Sr2Au3Ag (Cm)

The starting structure is a guess, made by putting other elements into another crystal's structure, and relaxing or resizing it with learned potentials.

How was it computed?
Our DFT code relaxed the cell in r2SCAN, with our DFT code's soft PAW datasets, plane waves to 500 eV, Gaussian smearing of 0.1 eV. A copy was also relaxed with PBEsol (our DFT code) and the machine-learned potential MACE-MPA-0.

Computing times, on virtual CPUs of a shared AMD EPYC server
Method | k-points | One run
r2SCAN (our DFT code) | 10×10×7 | 2.3 min on 2 CPUs
r2SCAN (VASP) | 10×10×7 | not given
PBEsol (our DFT code) | 10×10×7 | 2.7 min on 1 CPU
r2SCAN+SOC (our DFT code) | 10×10×7 | 2.5 min on 6 CPUs
r2SCAN-L (VASP) | 10×10×7 | not given
v2-sregTM (VASP) | 10×10×7 | not given
HSE06 (our DFT code) | 10×10×7 | 82 s on 16 CPUs
MACE-MPA-0 | n/a | under 1 s on 1 CPU
One run is the wall time to compute the 6-atom cell from scratch, at fixed geometry with those k-points, plus any analysis of its bands, orbitals and charges, which differs between methods.

The density of states is a broadened average over interpolated bands, and can be 20% or more from the value at the Fermi level itself.

Where are the atoms?
data_Sr2Au3Ag
_symmetry_space_group_name_H-M 'Cm'
_symmetry_Int_Tables_number 8
_cell_length_a 11.153
_cell_length_b 4.761
_cell_length_c 7.591
_cell_angle_alpha 90
_cell_angle_beta 132.34
_cell_angle_gamma 90
loop_
_atom_site_label
_atom_site_fract_x
_atom_site_fract_y
_atom_site_fract_z
Sr1 0.999 0 0.9984
Sr2 0.0773 0 0.5786
Ag1 0.3726 0 0.1813
Au1 0.374 0 0.5813
Au2 0.6957 0 0.4033
Au3 0.7042 0 0.9941

What does the calculation predict?
Property | Method and value
Formation energy (eV/atom) | r2SCAN gives −0.691, PBEsol gives −0.602, MACE-MPA-0 gives −0.648
Volume per atom (Å³) | r2SCAN gives 24.83, PBEsol gives 23.91, MACE-MPA-0 gives 25.67
Bulk modulus (GPa) | PBEsol gives 64, MACE-MPA-0 gives 43
Density of states at E_F (states/eV per atom) | r2SCAN gives 0.29, PBEsol gives 0.31
Shear modulus (GPa) | PBEsol gives 22, MACE-MPA-0 gives 16
Debye temperature from elasticity (K) | PBEsol gives 170, MACE-MPA-0 gives 149
Highest phonon at Γ (cm⁻¹) | PBEsol gives 144, MACE-MPA-0 gives 127

It has no band gap in r2SCAN. It has none in HSE06 either.

What is known of its stability?
At 0 K, PBEsol finds no imaginary vibration at the zone centre.